Relaxed point defects in Ba2CaBi2 (Cmc21)

Each is one defect in a periodic cell, named by the atoms that it adds and removes. Nearby atoms may have rearranged, and its site needn't be the most stable one. Unless it was free, the lattice is the bulk crystal's, which may come from another functional.

One interstitial Sr atom (Ba40Bi40Ca20Sr, charge +2), relaxed in r2SCAN+rVV10:
101
Lattice="0 0 -17.3884 12.9224 9.646 -8.6942 12.9224 -9.646 -8.6942" pbc="T T T"
Bi 23.252 1.199 -32.179
Ba 20.68 -0.778 -30.427
Ca 18.096 1.782 -28.991
Ca 23.269 1.787 -28.99
Bi 20.682 3.323 -28.049
Bi 18.055 -1.333 -27.923
Bi 23.314 -1.328 -27.923
Ba 15.477 -3.954 -27.463
Ba 20.68 0.25 -26.147
Ba 15.514 0.633 -26.055
Ca 18.035 -1.956 -24.738
Ca 12.935 -1.861 -24.632
Ba 20.676 3.542 -24.402
Bi 20.682 -3.431 -23.998
Bi 12.958 6.25 -24.005
Bi 15.479 -3.463 -23.872
Bi 10.343 -3.412 -23.733
Bi 18.108 1.121 -23.62
Bi 23.249 1.118 -23.622
Bi 12.948 1.216 -23.559
Ba 10.366 3.908 -23.226
Ba 15.514 3.867 -23.223
Ba 12.916 -5.791 -23.058
Ba 18.097 -5.761 -23.111
Ba 20.676 -0.754 -21.76
Ba 15.54 -0.678 -21.698
Ba 10.35 -0.58 -21.703
Ba 12.936 8.885 -21.719
Ca 7.761 1.894 -20.457
Ca 18.178 1.922 -20.512
Ca 23.176 1.928 -20.518
Ca 12.952 1.858 -20.42
Bi 5.16 3.398 -19.659
Bi 10.364 3.397 -19.669
Bi 15.545 3.363 -19.661
Bi 12.901 -6.237 -19.501
Bi 20.678 3.505 -19.496
Bi 12.922 -1.173 -19.182
Bi 7.759 -1.144 -19.249
Bi 18.125 -1.149 -19.212
Bi 23.237 -1.145 -19.213
Ba 5.146 -3.809 -18.978
Ba 10.372 -3.809 -18.966
Ba 15.526 -3.87 -18.856
Ba 7.764 5.67 -18.832
Ba 12.961 5.691 -18.763
Ba 17.925 5.67 -18.513
Ba 12.928 -9.014 -17.362
Ba 15.545 0.71 -17.364
Ba 20.68 0.726 -17.353
Ba 5.155 0.778 -17.383
Ba 10.364 0.784 -17.382
Ca 7.758 -1.752 -16.18
Ca 2.631 -1.859 -16.06
Ca 12.882 -1.861 -16.056
Ca 18.093 -1.848 -16.064
Ca 23.27 -1.844 -16.067
Ca 10.406 7.688 -16.042
Bi 15.479 -3.396 -15.309
Bi 20.683 -3.413 -15.3
Bi 5.277 -3.425 -15.207
Bi 10.236 -3.427 -15.206
Bi 12.962 6.187 -15.173
Bi 2.563 1.201 -14.832
Bi 7.76 1.17 -14.809
Bi 12.951 1.201 -14.827
Bi 18.111 1.197 -14.791
Ba 12.921 -5.781 -14.541
Ba 18.075 -5.731 -14.52
Ba 10.342 3.891 -14.403
Ba 15.518 3.851 -14.367
Ba 20.676 3.852 -14.303
Ba 15.505 -0.762 -13.021
Ba 5.052 -0.579 -13.001
Ba 10.464 -0.585 -12.999
Ba 12.899 8.98 -13.004
Sr 7.756 -3.626 -12.868
Ca 7.762 1.822 -11.666
Ca 2.54 1.854 -11.637
Ca 12.976 1.85 -11.63
Bi 12.893 -6.282 -10.982
Bi 5.172 3.358 -10.887
Bi 10.349 3.358 -10.87
Bi 15.542 3.405 -10.81
Bi 7.759 -1.302 -10.478
Bi 2.592 -1.24 -10.437
Bi 12.928 -1.243 -10.437
Ba 12.92 5.779 -10.167
Ba 7.76 5.759 -10.143
Ba 10.512 -3.976 -9.822
Ba 12.893 -8.929 -8.677
Ba 5.157 0.678 -8.652
Ba 10.363 0.669 -8.648
Ca 7.754 -1.901 -7.257
Ca 2.583 -1.853 -7.241
Bi 5.169 -3.413 -6.337
Bi 2.57 1.225 -6.171
Bi 7.758 1.216 -6.212
Ba 5.167 -0.576 -4.313
Ca 2.571 1.863 -3.03
Bi 2.593 -1.17 -1.797
